Relaxed structures: In0.25Al0.75As0.5P0.5/In0.125Al0.875P on GaAs(001)

Each layer is strained to the substrate's lattice, and an alloy is one quasirandom cell.

A superlattice of the two layers (Al38As10In10P38), relaxed in r2SCAN:
96
Lattice="7.9917 0 0 0 7.9917 0 0 0 33.1438" pbc="T T T"
In 0.074 7.974 0.723
Al 0.041 4.022 0.765
Al 3.956 4.029 0.826
Al 3.911 7.964 0.766
P 6.013 4.082 2.054
As 5.907 7.913 2.146
P 1.98 4.004 2.189
P 2.081 0.004 2.266
Al 6.03 5.929 3.532
Al 1.972 5.983 3.527
Al 2.006 2.018 3.573
In 5.987 2.067 3.601
P 0.009 5.981 4.881
As 3.995 5.968 4.906
P 0.111 2.013 5.015
P 3.884 2.021 5.031
Al 3.982 0.007 6.299
Al 0.061 4.038 6.294
Al 3.935 3.991 6.343
Al 0.016 7.955 6.252
P 1.993 4.093 7.677
As 5.997 4.074 7.656
As 1.984 7.903 7.7
As 6.008 7.916 7.677
Al 2.008 5.937 9.138
In 6.018 2.011 9.235
In 1.974 2.058 9.186
Al 5.978 5.981 9.175
As 0.019 5.879 10.547
As 3.968 5.987 10.62
As 3.979 1.995 10.833
P 0.016 2.109 10.756
Al 0.02 4.002 12.129
Al 3.983 4.045 12.14
Al 3.926 7.936 12.141
In 0.068 7.979 12.091
P 5.994 4.1 13.418
P 2.008 3.997 13.496
As 5.911 7.884 13.537
P 2.085 7.99 13.631
Al 2.037 2.037 14.915
In 5.959 2.071 14.947
Al 6.015 5.909 14.93
Al 1.986 5.953 14.866
P 0.031 5.873 16.2
P 0.113 2.106 16.294
As 3.969 5.96 16.309
P 3.885 2.016 16.422
Al 3.956 0.001 17.709
Al 0.049 4.018 17.681
Al 3.954 3.983 17.749
In 0.039 7.958 17.654
P 6.013 4.087 18.962
P 5.908 7.895 19.031
P 1.984 4.004 19.111
P 2.084 7.982 19.165
Al 2.003 2.006 20.449
In 5.993 2.011 20.423
Al 5.983 5.977 20.411
Al 2.01 5.983 20.46
P 0.093 1.994 21.85
P 4.008 5.982 21.777
P 7.982 5.995 21.76
P 3.905 2.003 21.855
Al 0.013 4.011 23.119
Al 3.986 4.008 23.118
Al 0.011 7.974 23.123
Al 3.986 7.975 23.124
P 5.995 0 24.438
P 2.01 4.008 24.438
P 5.984 3.995 24.419
P 1.997 7.981 24.458
Al 2.011 2.01 25.759
Al 5.982 2.009 25.755
Al 2.01 5.984 25.758
Al 5.98 5.983 25.751
P 7.99 2.09 27.044
P 0.006 5.903 27.023
P 3.999 1.988 27.111
P 3.986 6.006 27.09
Al 0.011 4.01 28.439
Al 3.988 4.011 28.405
In 0.016 7.981 28.47
Al 3.982 7.979 28.456
P 5.974 4.096 29.713
P 2.023 3.994 29.766
P 5.887 7.897 29.849
P 2.106 0.01 29.916
Al 2.031 5.952 31.148
Al 2.043 2.049 31.176
In 5.943 2.041 31.202
Al 5.951 5.956 31.191
P 0.02 5.883 32.424
P 0.108 2.118 32.521
P 3.962 5.966 32.561
P 3.878 2.027 32.678
